Relaxed structures: LaOCl on WTe2

In the stack, the two sheets are strained by up to about 3% to share a cell.

The stack (Cl22La22O22Te32W16), relaxed in r2SCAN+rVV10:
114
Lattice="12.6897 0 0 3.8563 13.7412 0 0 0 26.5733" pbc="T T F"
Te 10.733 0.574 7.003
Te 1.456 1.434 7.001
Te 4.871 2.292 7
Te 8.284 3.15 6.999
Te 11.699 4.008 6.999
Te 2.422 4.868 6.998
Te 5.836 5.728 6.998
Te 9.249 6.59 6.998
Te 12.662 7.448 6.999
Te 3.386 8.308 7.001
Te 6.8 9.165 7.005
Te 10.213 10.023 7.007
Te 13.627 10.88 7.008
Te 4.351 11.738 7.008
Te 7.764 12.597 7.006
Te 11.177 13.457 7.004
W 3.413 0.855 8.798
W 6.827 1.716 8.798
W 10.24 2.576 8.797
W 0.966 3.435 8.797
W 4.38 4.291 8.794
W 7.796 5.147 8.791
W 11.209 6.004 8.789
W 1.933 6.864 8.792
W 5.344 7.724 8.796
W 8.757 8.584 8.802
W 12.17 9.443 8.805
W 2.895 10.302 8.808
W 6.309 11.161 8.807
W 9.723 12.02 8.807
W 13.134 12.878 8.802
W 3.857 13.737 8.8
Te 10.731 0.584 10.592
Te 1.451 1.441 10.59
Te 4.863 2.296 10.592
Te 8.279 3.153 10.597
Te 11.698 4.011 10.598
Te 2.428 4.87 10.595
Te 5.844 5.726 10.588
Te 9.256 6.58 10.585
Te 12.665 7.435 10.586
Te 3.384 8.294 10.594
Te 6.796 9.155 10.601
Te 10.211 10.018 10.607
Te 13.626 10.88 10.608
Te 4.352 11.743 10.608
Te 7.766 12.605 10.603
Te 11.178 13.467 10.598
Cl 2.225 0.789 14.186
Cl 6.038 2.043 14.179
Cl 9.842 3.29 14.174
Cl 13.643 4.539 14.175
Cl 4.76 5.793 14.182
Cl 8.572 7.046 14.19
Cl 12.39 8.298 14.189
Cl 3.518 9.548 14.179
Cl 7.328 10.79 14.176
Cl 11.138 12.029 14.177
Cl 14.955 13.277 14.184
La 8.561 0.795 15.609
La 12.372 2.043 15.61
La 3.494 3.294 15.611
La 7.305 4.541 15.611
La 11.117 5.791 15.612
La 2.239 7.041 15.61
La 6.051 8.292 15.608
La 9.863 9.54 15.611
La 13.673 10.787 15.607
La 4.794 12.037 15.607
La 8.604 13.285 15.608
O 0.31 0.171 16.877
O 6.655 0.17 16.868
O 4.122 1.419 16.877
O 10.467 1.42 16.868
O 1.588 2.669 16.867
O 7.933 2.669 16.877
O 5.399 3.918 16.868
O 11.744 3.918 16.877
O 2.865 5.167 16.877
O 9.211 5.166 16.867
O 6.677 6.415 16.877
O 13.023 6.415 16.867
O 4.144 7.665 16.867
O 10.489 7.664 16.877
O 7.955 8.914 16.87
O 14.3 8.914 16.877
O 5.422 10.163 16.876
O 11.767 10.164 16.87
O 9.234 11.413 16.877
O 15.579 11.413 16.869
O 6.7 12.661 16.869
O 13.044 12.662 16.876
La 2.217 0.795 18.134
La 6.029 2.041 18.135
La 9.84 3.293 18.136
La 13.65 4.542 18.136
La 4.771 5.792 18.135
La 8.582 7.04 18.133
La 12.395 8.29 18.135
La 3.517 9.54 18.134
La 7.328 10.788 18.136
La 11.139 12.038 18.135
La 14.95 13.285 18.135
Cl 8.56 0.792 19.575
Cl 12.37 2.045 19.578
Cl 3.493 3.294 19.576
Cl 7.304 4.542 19.575
Cl 11.118 5.79 19.575
Cl 2.24 7.04 19.575
Cl 6.047 8.289 19.575
Cl 9.861 9.539 19.575
Cl 13.671 10.787 19.577
Cl 4.794 12.035 19.578
Cl 8.607 13.288 19.576
